Relaxed structures: Fm-3m LaMg3(110) on P6/mmm MgB2(10-11)

2 cells of LaMg3(110) on 6 of MgB2(10-11), with [1-12] along [1-210]; the film is strained by +1.7% and +0.6% in the plane and −0.6% along its normal. The learned potential PET-MAD placed the film on the substrate, for up to three pairs of terminations. DFT then relaxed up to 6 Å on each side of the interface, with the rest of the substrate held and the rest of the film rigid, and the same atoms of each slab alone.

The interface (72 B, 10 La and 66 Mg atoms), relaxed in r2SCAN+rVV10:
148
Lattice="-9.2025 0 0 -3.0675 -8.7744 0 0 0 38.4" pbc="T T F"
B -9.201 -5.967 7.298
B -6.134 -5.967 7.298
B -3.066 -5.967 7.298
B -7.668 -1.579 7.298
B -4.6 -1.579 7.298
B -1.532 -1.579 7.298
Mg -10.74 -7.955 7.428
Mg -7.673 -7.955 7.428
Mg -4.605 -7.955 7.428
Mg -9.207 -3.567 7.428
Mg -6.139 -3.567 7.428
Mg -3.072 -3.567 7.428
B -10.736 -5.517 7.639
B -7.669 -5.517 7.639
B -4.601 -5.517 7.639
B -9.202 -1.13 7.639
B -6.135 -1.13 7.639
B -3.067 -1.13 7.639
B -10.736 -4.439 9.212
B -7.668 -4.439 9.212
B -4.601 -4.439 9.212
B -9.202 -0.052 9.212
B -6.135 -0.052 9.212
B -3.067 -0.052 9.212
Mg -9.204 -6.415 9.652
Mg -6.137 -6.415 9.652
Mg -3.069 -6.415 9.652
Mg -7.671 -2.028 9.652
Mg -4.603 -2.028 9.652
Mg -1.535 -2.028 9.652
B -10.736 -8.356 9.893
B -7.669 -8.356 9.893
B -4.601 -8.356 9.893
B -9.203 -3.969 9.893
B -6.135 -3.969 9.893
B -3.068 -3.969 9.893
B -10.736 -7.293 11.323
B -7.668 -7.293 11.323
B -4.601 -7.293 11.323
B -9.202 -2.906 11.323
B -6.135 -2.906 11.323
B -3.067 -2.906 11.323
Mg -10.738 -4.821 11.689
Mg -7.671 -4.821 11.689
Mg -4.603 -4.821 11.689
Mg -9.204 -0.434 11.689
Mg -6.137 -0.434 11.689
Mg -3.07 -0.434 11.689
B -9.203 -6.751 12.017
B -6.135 -6.751 12.017
B -3.067 -6.751 12.017
B -7.669 -2.364 12.017
B -4.601 -2.364 12.017
B -1.534 -2.364 12.017
B -9.203 -5.679 13.427
B -6.135 -5.679 13.427
B -3.067 -5.679 13.427
B -7.669 -1.292 13.427
B -4.601 -1.292 13.427
B -1.534 -1.292 13.427
Mg -10.729 -7.613 13.784
Mg -7.668 -7.613 13.784
Mg -4.598 -7.612 13.779
Mg -9.203 -3.219 13.78
Mg -6.138 -3.222 13.782
Mg -3.07 -3.224 13.777
B -10.735 -5.154 14.126
B -7.673 -5.154 14.131
B -4.607 -5.155 14.125
B -9.2 -0.763 14.124
B -6.13 -0.767 14.127
B -3.065 -0.765 14.129
B -9.193 -8.476 15.578
B -6.128 -8.451 15.573
B -3.057 -8.448 15.556
B -7.677 -4.063 15.563
B -4.613 -4.072 15.561
B -1.541 -4.074 15.56
Mg -3.062 -6.006 15.846
Mg -1.539 -1.613 15.847
Mg -9.198 -6.016 15.866
Mg -6.14 -6.006 15.869
Mg -7.67 -1.614 15.875
Mg -4.602 -1.622 15.89
B -4.589 -7.943 16.231
B -9.221 -3.567 16.234
B -3.077 -3.571 16.231
B -10.719 -7.969 16.255
B -7.654 -7.965 16.265
B -6.151 -3.554 16.252
B -10.71 -6.882 17.741
B -7.655 -6.852 17.72
B -4.584 -6.858 17.713
B -6.16 -2.494 17.748
B -3.087 -2.465 17.685
B -9.228 -2.442 17.723
Mg -10.739 -4.456 17.967
Mg -7.725 -4.402 17.965
Mg -4.636 -4.433 17.956
Mg -6.072 -0.061 18.002
Mg -9.183 -0.003 17.967
Mg -3.022 -0.043 18.051
B -1.574 -2.021 18.242
B -9.194 -6.394 18.336
B -6.107 -6.422 18.321
B -3.034 -6.388 18.254
B -7.716 -2.019 18.317
B -4.609 -2.061 18.404
Mg -3.087 -3.038 20.041
Mg -7.577 -6.365 20.125
Mg -9.588 -1.695 20.312
Mg -10.329 -7.868 20.46
La -4.352 -6.652 20.504
La -6.37 -2.651 20.537
Mg -9.967 -4.86 20.85
Mg -4.027 -0.41 20.937
Mg -2.386 -6.055 23.232
Mg -8.337 -3.678 23.192
La -2.297 -2.707 23.229
La -8.457 -7.029 23.276
Mg -8.444 -0.473 23.27
Mg -5.354 -8.145 23.359
Mg -5.388 -4.823 23.425
Mg -5.368 -1.54 23.457
Mg -10.007 -8.152 25.963
La -3.862 -7.033 25.964
Mg -6.919 -5.911 25.964
Mg -9.995 -4.837 25.965
Mg -3.872 -3.765 25.963
La -6.929 -2.645 25.964
Mg -0.784 -1.524 25.964
Mg -3.86 -0.45 25.965
Mg -5.387 -8.151 28.517
Mg -2.325 -5.926 28.515
Mg -8.455 -3.764 28.517
Mg -5.392 -1.539 28.515
La -8.46 -7.039 28.609
Mg -5.388 -4.846 28.592
La -2.325 -2.651 28.609
Mg -8.456 -0.459 28.592
Mg -9.993 -4.851 30.953
Mg -3.859 -0.464 30.953
La -3.856 -7.039 31.1
La -6.923 -2.652 31.1
Mg -9.935 -8.111 31.273
Mg -6.978 -5.969 31.27
Mg -3.8 -3.724 31.273
Mg -0.843 -1.582 31.27

The strained slab of Fm-3m LaMg3(110) alone (10 La and 30 Mg atoms), relaxed in r2SCAN+rVV10:
40
Lattice="-9.2025 0 0 -3.0675 -8.7744 0 0 0 24" pbc="T T F"
Mg -9.923 -8.14 6.581
Mg -6.978 -6.011 6.578
Mg -3.783 -3.749 6.576
Mg -0.839 -1.62 6.583
La -3.848 -7.072 6.706
La -6.913 -2.688 6.706
Mg -9.984 -4.882 6.958
Mg -3.849 -0.495 6.958
La -8.448 -7.074 9.328
Mg -5.381 -4.88 9.315
La -2.315 -2.688 9.328
Mg -8.449 -0.493 9.316
Mg -5.374 -8.183 9.402
Mg -2.319 -5.969 9.405
Mg -8.443 -3.794 9.403
Mg -5.388 -1.58 9.405
Mg -9.998 -8.189 12.011
La -3.853 -7.069 12.011
Mg -6.91 -5.947 12.011
Mg -9.986 -4.873 12.012
Mg -3.863 -3.802 12.011
La -6.92 -2.682 12.011
Mg -0.775 -1.56 12.011
Mg -3.851 -0.486 12.012
Mg -5.378 -8.188 14.564
Mg -2.316 -5.963 14.562
Mg -5.379 -4.882 14.639
Mg -8.446 -3.8 14.564
Mg -5.383 -1.575 14.562
Mg -8.447 -0.495 14.639
La -8.45 -7.075 14.657
La -2.315 -2.688 14.657
Mg -9.984 -4.887 17.001
Mg -3.849 -0.5 17.001
La -3.846 -7.076 17.147
La -6.914 -2.688 17.147
Mg -9.926 -8.148 17.32
Mg -6.969 -6.005 17.317
Mg -3.791 -3.76 17.32
Mg -0.834 -1.618 17.317
